Relaxed point defects in Sr3AlO4F (I4/mcm)

Each is one defect in a periodic cell, named by the atoms that it adds and removes. Nearby atoms may have rearranged, and its site needn't be the most stable one. Unless it was free, the lattice is the bulk crystal's, which may come from another functional.

One Al vacancy (Al7F8O32Sr24, charge -2, atomic moments summing to 0.8 μB), loosely relaxed in r2SCAN:
71
Lattice="-6.7538 -6.7538 0 6.7538 -6.7538 0 0 0 11.1585" pbc="T T T"
Sr -1.095 -11.225 0.016
Sr 1.098 -9.036 0.014
Sr 4.525 -7.901 0.042
Sr 2.231 -5.607 0.041
Sr -1.131 -4.509 0.057
Sr 1.133 -2.245 0.057
O 1.028 -11.152 1.444
O -1.025 -9.11 1.444
O -4.322 -7.699 1.598
O -2.43 -5.808 1.597
O 0.952 -4.323 1.616
O -0.948 -2.429 1.617
O 2.407 -7.723 1.691
O 4.348 -5.784 1.691
Al -3.375 -6.753 2.737
Sr -0.004 -13.085 2.789
Sr -2.962 -10.136 2.788
Sr 2.963 -10.126 2.788
Sr 0.005 -7.18 2.789
Al 3.378 -6.754 2.836
Al 0.001 -3.377 2.787
O -2.405 -7.725 3.879
O -4.346 -5.782 3.88
O 4.325 -7.702 3.973
O 2.432 -5.806 3.974
O -0.949 -4.323 3.958
O 0.952 -2.431 3.958
O -1.031 -11.156 4.127
O 1.034 -9.104 4.127
Sr -4.522 -7.899 5.534
Sr -2.229 -5.608 5.534
Sr 1.133 -4.509 5.52
Sr -1.13 -2.243 5.519
Sr 1.097 -11.225 5.561
Sr -1.094 -9.036 5.56
F -3.381 -10.123 5.676
Sr 2.272 -7.86 5.667
F -6.745 -6.757 5.67
F -0.005 -6.75 5.672
Sr 4.484 -5.647 5.667
F -3.37 -3.383 5.676
O -2.412 -7.716 7.194
O -4.338 -5.79 7.195
O -0.962 -4.34 7.236
O 0.963 -2.412 7.236
O -0.966 -11.098 7.263
O 0.969 -9.163 7.265
O 4.348 -7.719 7.292
O 2.409 -5.787 7.293
Al -3.375 -6.753 8.313
Al 0.001 -10.131 8.368
Al 3.379 -6.753 8.422
Sr 0 -6.73 8.364
Sr -3.35 -3.377 8.366
Al 0.001 -3.376 8.367
Sr 3.352 -3.376 8.365
Sr 0.002 -0.024 8.364
O -4.343 -7.719 9.446
O -2.407 -5.789 9.446
O 0.968 -11.098 9.474
O -0.967 -9.165 9.474
O 2.417 -7.717 9.541
O 4.341 -5.79 9.541
O 0.964 -4.339 9.498
O -0.962 -2.415 9.499
Sr -2.269 -7.862 11.071
F 0.007 -6.753 11.059
F 6.75 -6.755 11.06
Sr -4.482 -5.645 11.071
F -3.372 -3.371 11.058
F 3.375 -3.382 11.058

One interstitial F atom (Al8F9O32Sr24, charge -1), loosely relaxed in r2SCAN:
73
Lattice="-6.7538 -6.7538 0 6.7538 -6.7538 0 0 0 11.1585" pbc="T T T"
Sr -1.149 -11.293 0.016
F 3.341 -10.116 0.017
Sr -2.246 -7.929 0.005
Sr 4.512 -7.917 0.04
Sr -4.559 -5.604 0.03
Sr 2.201 -5.627 0.003
Sr 1.114 -2.253 0.024
Sr -1.157 -4.62 0.112
F -0.014 -0.019 0.061
F -0.601 -6.715 1.121
O 0.95 -11.048 1.684
O -1.178 -9.4 1.686
O -4.271 -7.762 1.668
O 2.415 -7.739 1.714
O 4.316 -5.794 1.677
O -2.808 -5.459 1.748
O 1.082 -4.248 1.698
O -0.991 -2.482 1.696
Sr 3.255 -10.093 2.734
Sr 3.356 -3.357 2.717
Al -0.079 -10.173 2.814
Al 3.391 -6.754 2.821
Al -3.435 -6.695 2.815
Al 0.022 -3.391 2.824
Sr -0.017 -0.017 2.867
Sr 0.172 -6.774 3.168
O 4.373 -7.697 3.947
O -2.389 -7.604 3.945
O -0.949 -11.167 3.994
O 0.866 -9.162 3.953
O -4.495 -5.904 4.007
O 2.423 -5.84 4.003
O -0.831 -4.415 3.993
O 0.922 -2.365 3.957
F 3.35 -10.149 5.531
Sr 1.089 -11.276 5.616
Sr -1.189 -9.022 5.584
Sr -4.527 -7.882 5.603
Sr 2.261 -7.939 5.649
F -0.004 -6.763 5.628
F 6.722 -6.774 5.645
Sr -2.285 -5.594 5.56
Sr 4.49 -5.644 5.617
Sr 1.159 -4.485 5.642
F 3.362 -3.379 5.629
Sr -1.14 -2.267 5.581
O -0.954 -11.152 7.24
O 0.851 -9.135 7.238
O 4.378 -7.704 7.205
O -2.418 -7.649 7.23
O 0.894 -2.371 7.218
O 2.364 -5.902 7.275
O -4.393 -5.807 7.251
O -0.934 -4.363 7.265
Sr -0.13 -6.728 8.099
Sr -0.01 -0.023 8.342
Al -0.047 -10.151 8.384
Al 3.393 -6.831 8.396
Al -3.417 -6.742 8.39
Al 0.009 -3.353 8.398
Sr -3.351 -3.4 8.516
Sr 3.357 -3.413 8.47
O 0.963 -11.05 9.519
O -1.117 -9.303 9.5
O 2.66 -7.964 9.512
O -4.363 -7.731 9.502
O 4.291 -5.794 9.513
O -2.501 -5.747 9.531
O 1.098 -4.172 9.503
O -0.986 -2.434 9.526
F 0.331 -6.793 10.268
Sr 1.079 -8.918 11.143
F 3.349 -3.404 11.153

One interstitial O atom (Al8F8O33Sr24, charge -2), loosely relaxed in r2SCAN:
73
Lattice="-6.7538 -6.7538 0 6.7538 -6.7538 0 0 0 11.1585" pbc="T T T"
Sr 1.146 -8.995 0.049
Sr -2.247 -7.851 0.022
Sr -4.477 -5.614 0.029
F -3.333 -3.363 0.033
Sr -1.121 -11.242 0.079
F -3.339 -10.129 0.066
Sr 4.543 -7.894 0.122
F -6.746 -6.757 0.134
Sr 2.282 -5.64 0.068
Sr -1.086 -4.545 0.066
Sr 1.197 -2.25 0.068
F 0.033 -6.772 0.21
O 1.02 -11.075 1.746
O -0.946 -9.21 1.658
O 2.5 -7.771 1.686
O -4.316 -7.707 1.727
O 4.364 -5.814 1.706
O -2.444 -5.732 1.715
O 1.053 -4.318 1.692
O -0.94 -2.471 1.68
Sr -3.301 -10.134 2.835
Al 3.417 -6.79 2.844
Al -3.344 -6.746 2.849
Sr -3.375 -3.418 2.817
Al 0.053 -3.399 2.815
Al 0.017 -10.111 2.851
Sr 0.03 -6.782 2.878
Sr -6.671 -6.701 2.856
O -0.996 -11.047 3.938
O 0.902 -9.041 3.931
O -2.315 -7.719 3.904
O -0.863 -4.395 3.933
O 0.975 -2.427 3.945
O 4.383 -7.729 3.965
O 2.421 -5.857 3.952
O -4.306 -5.823 4.006
F 3.445 -10.045 5.268
F 6.679 -6.782 5.286
F -3.305 -10.167 5.469
Sr -1.081 -9.027 5.617
Sr -4.49 -7.973 5.593
Sr 2.267 -7.931 5.642
Sr -2.151 -5.595 5.596
Sr 4.568 -5.622 5.627
Sr 1.2 -4.552 5.62
Sr -1.081 -2.251 5.601
F 0.046 -6.788 5.663
Sr 1.321 -11.449 5.95
O -2.486 -7.639 7.244
O 2.486 -5.809 7.236
O -1.018 -11.026 7.316
O 0.95 -9.154 7.295
O -5.179 -6.649 7.332
O -3.515 -4.966 7.348
O -0.76 -4.392 7.258
O 1.255 -2.702 7.293
O 4.388 -7.721 7.35
Al -3.592 -6.552 8.267
Al 0.009 -10.114 8.439
Sr -3.311 -9.95 8.406
Sr -0.23 -6.734 8.386
Al 3.365 -6.717 8.439
Al 0.168 -3.471 8.421
Sr -3.132 -3.176 8.588
Sr 6.572 -6.837 8.664
O -0.937 -9.103 9.547
O -0.817 -2.446 9.537
O 0.887 -11.096 9.62
O 2.455 -7.703 9.598
O -2.379 -5.849 9.627
O 4.327 -5.789 9.609
O 0.978 -4.435 9.645
O -4.282 -7.665 9.658

One interstitial O atom (Al8F8O33Sr24, charge -1, atomic moments summing to 0.9 μB), loosely relaxed in r2SCAN:
73
Lattice="-6.7538 -6.7538 0 6.7538 -6.7538 0 0 0 11.1585" pbc="T T T"
Sr -2.226 -7.878 0.04
Sr -4.473 -5.624 0.037
F -3.336 -3.366 0.002
Sr -1.111 -11.25 0.074
F -3.337 -10.141 0.055
Sr 1.151 -9.001 0.055
Sr 4.539 -7.888 0.121
F -6.739 -6.762 0.099
Sr 2.275 -5.629 0.055
Sr -1.095 -4.539 0.059
Sr 1.188 -2.254 0.065
F 0.041 -6.77 0.183
O 1.033 -11.08 1.738
O -0.942 -9.222 1.684
O 2.489 -7.76 1.695
O -4.315 -7.716 1.724
O 4.359 -5.794 1.714
O -2.433 -5.747 1.711
O 1.044 -4.321 1.687
O -0.946 -2.463 1.696
Sr -3.315 -10.144 2.828
Al -3.344 -6.751 2.843
Al 3.41 -6.774 2.845
Sr -3.359 -3.403 2.829
Al 0.051 -3.402 2.819
Al 0.035 -10.129 2.857
Sr 0.041 -6.786 2.866
Sr -6.694 -6.734 2.873
O -2.329 -7.716 3.925
O -0.865 -4.4 3.939
O -0.937 -11.084 3.973
O 0.931 -9.086 3.96
O 4.383 -7.714 3.968
O -4.303 -5.828 4.008
O 2.416 -5.838 3.961
O 0.98 -2.433 3.953
F 3.438 -10.067 5.332
F 6.709 -6.791 5.371
F -3.316 -10.158 5.509
Sr -1.084 -9.015 5.628
Sr -4.479 -7.962 5.572
Sr 2.27 -7.907 5.63
Sr -2.149 -5.617 5.575
Sr 4.555 -5.624 5.624
Sr 1.182 -4.532 5.627
Sr -1.089 -2.255 5.604
F 0.048 -6.778 5.685
Sr 1.253 -11.367 5.795
O -2.455 -7.669 7.25
O -0.982 -11.057 7.303
O 1 -9.188 7.293
O 4.365 -7.708 7.33
O 2.466 -5.77 7.263
O -0.859 -4.349 7.264
O 1.128 -2.568 7.285
O -5.04 -6.509 7.352
O -3.612 -5.074 7.365
Al 0.027 -10.132 8.432
Sr -3.339 -9.994 8.408
Al -3.467 -6.65 8.363
Sr -0.136 -6.748 8.401
Al 3.366 -6.706 8.433
Al 0.094 -3.425 8.418
Sr 3.535 -9.897 8.552
Sr 6.56 -6.813 8.602
O -0.92 -9.12 9.539
O -0.877 -2.415 9.541
O 0.916 -11.111 9.608
O -4.245 -7.725 9.641
O 2.444 -7.697 9.577
O -2.339 -5.888 9.617
O 4.349 -5.796 9.594
O 0.962 -4.396 9.606

One interstitial Sr atom (Al8F8O32Sr25, charge +2), loosely relaxed in r2SCAN:
73
Lattice="-6.7538 -6.7538 0 6.7538 -6.7538 0 0 0 11.1585" pbc="T T T"
F 3.356 -10.136 0.109
Sr 1.146 -8.99 0.065
Sr -1.191 -4.53 0.064
F -0.017 -6.759 0.494
O -4.568 -7.65 1.548
O 4.515 -5.857 1.549
O 0.973 -11.18 1.584
O -1.197 -9.571 1.642
O 1.169 -3.943 1.646
O -1.007 -2.338 1.583
O 2.459 -7.591 1.758
O -2.496 -5.943 1.753
Al -0.044 -10.419 2.769
Sr 3.35 -10.141 2.754
Sr -0.934 -7.66 2.767
Al -3.687 -6.78 2.776
Sr 6.738 -6.762 2.76
Al 3.644 -6.742 2.774
Sr 0.893 -5.854 2.765
Sr 3.37 -3.392 2.801
Al 0.011 -3.099 2.769
O 0.78 -9.229 3.798
O -0.815 -4.291 3.798
O -2.833 -7.917 3.91
O 4.443 -7.745 3.944
O -4.474 -5.768 3.947
O 2.79 -5.611 3.916
O -0.913 -11.321 3.984
O 0.867 -2.193 3.989
F -0.024 -6.759 5.052
F 3.357 -10.134 5.366
Sr 2.209 -7.924 5.477
Sr -2.255 -5.593 5.476
Sr 1.112 -11.277 5.627
Sr -1.15 -2.241 5.628
Sr -1.174 -9.066 5.674
Sr -4.571 -7.859 5.694
Sr 4.532 -5.655 5.699
Sr 1.137 -4.459 5.676
F 3.355 -3.384 5.721
F 6.733 -6.759 5.877
O 0.936 -9.102 7.154
O 4.189 -7.835 7.22
O -2.32 -7.621 7.175
O 2.27 -5.91 7.176
O -4.227 -5.682 7.222
O -0.975 -4.413 7.155
O -1.008 -10.984 7.306
O 0.971 -2.538 7.31
Sr 3.36 -10.135 8.345
Al 3.256 -6.83 8.323
Al -3.296 -6.69 8.323
Sr 3.363 -3.383 8.328
Al 0.042 -10.032 8.372
Sr -0.023 -6.76 8.354
Sr 6.736 -6.754 8.361
Al -0.079 -3.489 8.377
O -4.294 -7.698 9.388
O 4.246 -5.814 9.387
O 1.022 -11.008 9.462
O -0.847 -9.034 9.535
O 2.317 -7.704 9.549
O -2.353 -5.817 9.547
O 0.805 -4.492 9.54
O -1.059 -2.51 9.464
F 6.73 -6.757 10.873
F 3.356 -3.378 10.889
Sr -1.134 -11.3 11.008
Sr -2.341 -7.917 11.02
Sr 2.307 -5.598 11.026
Sr 1.091 -2.216 11.013
Sr 4.497 -7.895 11.08
Sr -4.538 -5.624 11.081

One interstitial Sr atom (Al8F8O32Sr25, charge +1, atomic moments summing to 0.5 μB), loosely relaxed in r2SCAN:
73
Lattice="-6.7538 -6.7538 0 6.7538 -6.7538 0 0 0 11.1585" pbc="T T T"
Sr 1.158 -9.006 0.068
Sr -1.152 -4.524 0.073
F -3.38 -3.391 0.11
F -0.044 -6.779 0.417
O -4.542 -7.661 1.544
O 1.097 -3.986 1.524
O 0.961 -11.198 1.584
O -1.193 -9.588 1.628
O 4.499 -5.876 1.557
O -0.972 -2.329 1.573
O 2.448 -7.608 1.721
O -2.493 -5.934 1.735
Sr -0.885 -7.652 2.672
Sr 6.725 -6.765 2.729
Al -0.045 -10.419 2.769
Al -3.66 -6.789 2.774
Al 3.625 -6.796 2.766
Sr -3.284 -3.373 2.783
Sr 3.336 -3.439 2.828
Al 0.052 -3.104 2.792
Sr 0.887 -5.744 2.944
O 0.759 -9.222 3.807
O -0.982 -4.185 3.8
O -2.785 -7.913 3.899
O 4.413 -7.851 3.901
O -0.908 -11.33 3.985
O -4.445 -5.775 3.952
O 2.862 -5.72 3.971
O 0.775 -2.03 3.976
F -0.033 -6.74 5.12
F 3.328 -10.134 5.455
Sr 2.224 -7.922 5.468
Sr -2.264 -5.579 5.471
Sr 1.109 -11.269 5.612
Sr -1.179 -9.053 5.647
Sr -1.151 -2.24 5.608
Sr -4.568 -7.85 5.671
Sr 4.545 -5.667 5.708
Sr 1.142 -4.424 5.672
F 3.359 -3.377 5.716
F 6.737 -6.739 5.901
O 0.924 -9.095 7.155
O 4.211 -7.823 7.234
O -2.303 -7.6 7.171
O 2.296 -5.901 7.182
O -4.254 -5.703 7.227
O -1.003 -4.386 7.16
O -1.01 -10.985 7.31
O 0.963 -2.5 7.306
Sr -0.012 -6.753 8.348
Al 3.263 -6.83 8.336
Al -3.296 -6.694 8.321
Sr -3.381 -3.383 8.335
Sr 3.33 -3.428 8.334
Al 0.037 -10.032 8.372
Al -0.077 -3.474 8.363
Sr 0.003 -0.011 8.376
O -4.281 -7.71 9.388
O 4.241 -5.812 9.404
O 1.021 -11.013 9.459
O -0.852 -9.04 9.536
O 2.322 -7.727 9.54
O -2.357 -5.812 9.54
O 0.836 -4.485 9.493
O -1.048 -2.506 9.466
F 6.738 -6.752 10.886
F 3.353 -3.397 10.897
Sr -1.14 -11.309 11.015
Sr -2.35 -7.931 11.015
Sr 1.088 -2.216 11.01
Sr 4.498 -7.899 11.081
Sr -4.522 -5.621 11.088
Sr 2.262 -5.618 11.075

One interstitial Al atom (Al9F8O32Sr24, charge +3), loosely relaxed in r2SCAN:
73
Lattice="-6.7538 -6.7538 0 6.7538 -6.7538 0 0 0 11.1585" pbc="T T T"
Sr 1.195 -8.97 0.029
F 0.062 -6.761 0.123
F -3.303 -3.454 0.26
O -4.458 -7.505 1.5
O 0.927 -11.02 1.605
O 4.436 -5.734 1.628
O 1.039 -4.155 1.616
O -0.937 -2.289 1.617
O -1.417 -9.489 1.651
O 2.51 -7.676 1.75
O -1.892 -6.615 2.063
Al -0.146 -10.288 2.719
Sr 0.009 -13.488 2.779
Sr 3.592 -9.899 2.772
Al -1.413 -8.16 2.772
Al -3.539 -6.897 2.822
Al 3.553 -6.702 2.787
Sr 0.534 -6.204 2.77
Sr 3.169 -3.579 2.756
Al 0.036 -3.19 2.754
O 0.13 -8.641 3.485
O -0.945 -4.228 3.79
O -2.749 -8.179 3.886
O 4.446 -7.68 3.925
O -4.272 -5.829 3.941
O 2.587 -5.695 3.922
O 1.009 -2.311 3.913
O -0.764 -11.2 4.041
F 3.289 -10.049 5.294
F -0.022 -6.677 5.402
Sr -2.227 -5.551 5.514
Sr 1.176 -11.322 5.643
Sr 2.216 -7.826 5.556
Sr -1.125 -2.218 5.601
Sr -4.519 -7.91 5.703
F -6.716 -6.773 5.74
Sr 4.568 -5.628 5.659
Sr 1.134 -4.464 5.659
Sr -1.164 -9.043 5.751
F 3.378 -3.427 5.796
O 0.963 -9.138 7.126
O 4.266 -7.764 7.19
O -2.341 -7.599 7.205
O 2.315 -5.887 7.211
O -4.242 -5.679 7.222
O -1.032 -4.313 7.179
O -0.907 -11.089 7.294
O 0.943 -2.464 7.272
Al 3.324 -6.811 8.336
Al -3.326 -6.671 8.342
Sr -0.009 -6.748 8.345
Sr -0.002 -0.004 8.336
Al 0.073 -10.07 8.358
Sr 3.39 -10.099 8.358
Al -0.07 -3.413 8.361
Sr 3.315 -3.428 8.359
O -4.337 -7.657 9.409
O 4.261 -5.784 9.425
O 1.071 -10.97 9.485
O -0.868 -9.092 9.491
O 2.434 -7.778 9.52
O 0.862 -4.417 9.483
O -1.029 -2.477 9.506
O -2.393 -5.78 9.571
F -0.028 -13.456 10.926
F 3.314 -3.362 10.931
Sr -1.17 -11.263 10.997
Sr -2.297 -7.905 10.956
Sr 2.277 -5.609 11.041
Sr 1.113 -2.174 11.041
Sr 4.522 -7.864 11.098
Sr -4.576 -5.564 11.058
Sr -1.084 -4.518 11.138

One interstitial Al atom (Al9F8O32Sr24, charge +2, atomic moments summing to 0.3 μB), relaxed in r2SCAN:
73
Lattice="-6.7538 -6.7538 0 6.7538 -6.7538 0 0 0 11.1585" pbc="T T T"
Sr 1.167 -8.944 -0.001
Sr -1.142 -4.542 0.034
O -4.354 -7.579 1.526
O 0.96 -10.956 1.593
O 4.461 -5.765 1.603
O 1.004 -4.176 1.631
O -1.015 -2.366 1.617
O -1.442 -9.555 1.708
O 2.482 -7.64 1.749
O -1.669 -6.715 1.989
Al -0.147 -10.334 2.735
Sr 3.442 -9.958 2.716
Al -3.412 -6.641 2.69
Al -1.384 -8.208 2.806
Sr -6.677 -6.783 2.807
Al 3.572 -6.689 2.787
Sr 0.573 -6.232 2.82
Sr 3.091 -3.451 2.782
Al -0.036 -3.239 2.767
O 0.159 -8.712 3.53
O -0.934 -4.29 3.85
O -2.694 -8.045 3.91
O 4.454 -7.662 3.938
O 2.623 -5.657 3.921
O 0.946 -2.323 3.898
O -0.721 -11.288 4.041
O -4.318 -5.874 3.99
F 3.271 -10.061 5.277
F -0.003 -6.693 5.442
Sr -2.239 -5.568 5.535
Sr -4.521 -7.891 5.63
Sr 2.233 -7.831 5.569
Sr 4.561 -5.629 5.646
Sr -1.152 -2.234 5.595
Sr 1.17 -11.329 5.66
Sr 1.126 -4.461 5.662
F 3.375 -3.406 5.727
Sr -1.167 -9.027 5.755
F 0.021 -0.036 5.796
O 0.964 -9.141 7.143
O 4.24 -7.782 7.192
O -2.362 -7.619 7.221
O 2.339 -5.852 7.21
O -4.263 -5.696 7.24
O -1.037 -4.304 7.207
O -0.94 -11.064 7.275
O 0.964 -2.476 7.251
Al 3.331 -6.794 8.335
Sr 3.303 -3.401 8.346
Al 0.049 -10.076 8.355
Sr 3.39 -10.102 8.419
Sr -6.733 -6.758 8.375
Al -3.345 -6.688 8.354
Sr -0.007 -6.718 8.398
Al -0.056 -3.392 8.368
O -4.348 -7.684 9.417
O 4.295 -5.793 9.422
O 1.021 -11.004 9.476
O -0.888 -9.1 9.489
O 2.409 -7.731 9.509
O 0.885 -4.382 9.488
O -0.986 -2.41 9.494
O -2.409 -5.786 9.562
F 3.319 -3.371 10.93
F -0.01 -13.468 11.017
Sr -1.164 -11.266 11.009
Sr -2.3 -7.91 10.984
Sr 2.27 -5.595 11.045
F 3.395 -10.079 11.135
Sr 4.523 -7.847 11.103
F 0.068 -6.742 11.077
Sr -4.572 -5.558 11.081
Sr 1.109 -2.192 11.068

F in place of one Sr atom (Al8F9O32Sr23, charge -1), loosely relaxed in r2SCAN:
72
Lattice="-6.7538 -6.7538 0 6.7538 -6.7538 0 0 0 11.1585" pbc="T T T"
Sr 2.285 -5.694 0.038
Sr 1.168 -2.264 0.042
Sr -0.97 -11.245 0.085
Sr 4.472 -7.91 0.094
Sr -4.519 -5.583 0.142
Sr -1.128 -4.531 0.054
F -3.339 -3.403 0.108
F 0.013 -0.067 0.256
O 1.059 -4.32 1.634
O -1.16 -9.252 1.736
O -4.21 -7.843 1.668
O -2.312 -5.936 1.658
O 4.334 -5.669 1.701
O -0.981 -2.513 1.727
O 2.463 -7.635 1.785
O 0.891 -11.187 1.858
Sr 3.121 -9.928 2.632
Sr 0.078 -6.874 2.647
Sr -3.335 -10.118 2.826
Al -0.094 -10.109 2.838
Sr -6.715 -6.779 2.842
Al -3.293 -6.841 2.814
Al 0.047 -3.461 2.816
Al 3.426 -6.644 2.861
O 0.889 -9.078 3.926
O -4.353 -5.926 3.902
O -2.377 -7.742 4.043
O 4.427 -7.598 3.96
O 2.469 -5.745 4.041
O -0.747 -4.543 3.959
O 0.953 -2.437 3.953
O -0.994 -11.019 4.061
F 3.389 -10.106 5.24
Sr 1.182 -11.28 5.506
Sr -1.13 -2.259 5.545
Sr -4.538 -7.898 5.565
Sr 2.288 -7.888 5.609
F -6.731 -6.767 5.586
Sr -2.218 -5.579 5.555
Sr 4.553 -5.597 5.646
Sr 1.141 -4.546 5.641
F -3.365 -10.096 5.748
Sr -1.106 -8.998 5.717
F 0.035 -6.797 5.957
O -4.331 -5.78 7.13
O 4.414 -7.726 7.219
O -1.116 -4.198 7.239
O -0.857 -11.12 7.255
O 1.183 -9.304 7.322
O -2.612 -7.586 7.258
O 2.521 -5.779 7.313
O 0.971 -2.466 7.275
O -1.718 -8.373 8.15
Al 0.22 -10.33 8.376
Al 3.531 -6.755 8.402
Al -0.065 -3.383 8.392
Sr 3.189 -3.443 8.358
Sr -0.005 -0.052 8.405
Al -3.532 -6.575 8.466
Sr 3.401 -10.027 8.573
Sr 0.367 -6.898 8.56
O 0.988 -11.459 9.447
O -4.422 -7.651 9.528
O 2.548 -7.696 9.496
O 4.515 -5.843 9.542
O 0.928 -4.385 9.477
O -2.554 -5.665 9.58
O -0.947 -2.403 9.578
F -0.433 -9.339 9.731
F -3.291 -10.14 10.888
Sr -2.148 -7.924 11.099
F 0.002 -6.725 11.103

F in place of one Sr atom (Al8F9O32Sr23, charge -3), loosely relaxed in r2SCAN:
72
Lattice="-6.7538 -6.7538 0 6.7538 -6.7538 0 0 0 11.1585" pbc="T T T"
F 0 -13.5 0.067
Sr -1.155 -11.297 0.115
Sr 4.549 -7.906 0.108
Sr -4.543 -5.598 0.125
Sr 1.152 -2.201 0.111
O -0.944 -9.123 1.537
O 2.385 -7.707 1.546
O -2.369 -5.809 1.543
O 1.086 -10.854 1.636
O -4.102 -7.841 1.639
O 4.105 -5.664 1.631
O 0.956 -4.369 1.55
O -1.086 -2.644 1.631
Sr -0.002 -6.749 2.698
Sr -3.376 -10.129 2.842
Al -0.012 -10.022 2.751
Al 3.282 -6.764 2.751
Al -3.269 -6.743 2.755
Al 0.007 -3.472 2.754
Sr -3.375 -3.374 2.82
O -1.125 -10.783 3.881
O 0.914 -9.058 3.907
O 4.059 -7.861 3.891
O -2.296 -7.66 3.91
O 2.308 -5.846 3.907
O -4.036 -5.637 3.888
O -0.909 -4.447 3.908
O 1.1 -2.689 3.893
F 0.004 -13.415 4.152
Sr 1.079 -11.441 5.38
Sr -4.67 -7.843 5.407
Sr 4.701 -5.677 5.366
Sr -1.089 -2.096 5.405
F 3.371 -10.131 5.482
F 3.384 -3.383 5.495
Sr -1.141 -8.976 5.586
Sr 2.22 -7.898 5.589
Sr -2.217 -5.605 5.591
Sr 1.152 -4.534 5.586
F 0 -6.75 5.862
F 0.003 -0.079 6.426
O -1.092 -11.003 7.194
O 1.035 -9.321 7.205
O 4.215 -7.882 7.201
O -2.592 -7.798 7.193
O 2.585 -5.72 7.196
O -4.232 -5.639 7.199
O -1.042 -4.146 7.189
O 1.152 -2.557 7.209
Sr 3.374 -10.128 8.184
Sr 3.388 -3.393 8.199
Al -0.014 -10.184 8.329
Al 3.429 -6.777 8.327
Al -3.426 -6.734 8.328
Al 0.029 -3.328 8.329
Sr 0.013 -6.765 8.421
Sr 0.006 -13.487 8.674
O -0.878 -9.097 9.43
O 2.34 -7.625 9.441
O -2.319 -5.885 9.42
O 0.858 -4.44 9.433
O 0.836 -11.182 9.535
O -4.437 -7.561 9.54
O 4.437 -5.924 9.525
O -0.809 -2.312 9.53
F -3.372 -3.378 10.878
F 3.373 -3.374 10.89
Sr 1.141 -8.998 11.077
Sr -2.243 -7.888 11.07
F 0.005 -6.757 11.115
Sr 2.245 -5.615 11.075
Sr -1.135 -4.51 11.076

F in place of one Sr atom (Al8F9O32Sr23, charge -2, atomic moments summing to 0.9 μB), loosely relaxed in r2SCAN:
72
Lattice="-6.7538 -6.7538 0 6.7538 -6.7538 0 0 0 11.1585" pbc="T T T"
Sr 2.295 -5.658 0.021
Sr -4.541 -5.599 0.041
Sr -1.147 -4.515 0.021
F -3.366 -3.424 0.042
Sr 1.146 -2.247 0.024
Sr -0.961 -11.186 0.071
Sr 4.458 -7.899 0.059
F 0.022 -6.646 0.055
F -0.012 -0.048 0.239
O -2.361 -5.894 1.63
O 1.059 -4.287 1.629
O -4.27 -7.799 1.673
O 4.318 -5.654 1.696
O -1.021 -2.525 1.711
O 0.9 -11.194 1.831
O -1.172 -9.253 1.775
O 2.478 -7.651 1.755
Sr 3.126 -9.96 2.614
Sr 0.085 -6.875 2.659
Sr -3.353 -10.104 2.808
Al -0.077 -10.122 2.834
Al -3.315 -6.808 2.798
Sr -6.702 -6.741 2.843
Al 3.418 -6.655 2.842
Al 0.021 -3.456 2.804
O 0.903 -9.088 3.919
O 4.424 -7.595 3.944
O -4.346 -5.89 3.915
O -0.777 -4.547 3.94
O 0.923 -2.433 3.941
O -0.968 -11.049 4.04
O -2.389 -7.733 4.004
O 2.418 -5.782 4.012
F 3.38 -10.098 5.273
F -6.719 -6.767 5.546
Sr -1.14 -2.25 5.543
Sr 1.176 -11.267 5.573
Sr -4.534 -7.898 5.553
Sr 2.274 -7.878 5.601
Sr -2.226 -5.611 5.578
Sr 4.55 -5.598 5.609
Sr 1.11 -4.554 5.628
F 3.355 -3.382 5.63
Sr -1.135 -9.003 5.699
F 0.023 -6.802 5.945
O -0.817 -11.146 7.154
O -2.624 -7.768 7.197
O 4.422 -7.676 7.189
O -4.291 -5.778 7.181
O -1.136 -4.186 7.22
O 0.945 -2.465 7.25
O 1.126 -9.236 7.334
O 2.515 -5.759 7.279
Sr 0.013 -13.457 8.344
Sr 3.153 -3.399 8.34
Al 0.008 -10.15 8.41
Al -3.425 -6.721 8.399
Al 3.541 -6.707 8.373
Al -0.094 -3.372 8.381
Sr 3.266 -10.051 8.584
Sr 0.346 -6.993 8.625
O -1.43 -8.936 8.681
O 0.826 -11.394 9.4
O -4.417 -7.669 9.514
O 2.585 -7.659 9.473
O -2.468 -5.795 9.547
O 4.502 -5.772 9.515
O 0.91 -4.364 9.475
O -0.976 -2.401 9.57
F 0.151 -9.135 10.182
F -3.319 -10.12 10.941
Sr -2.078 -7.947 11.1
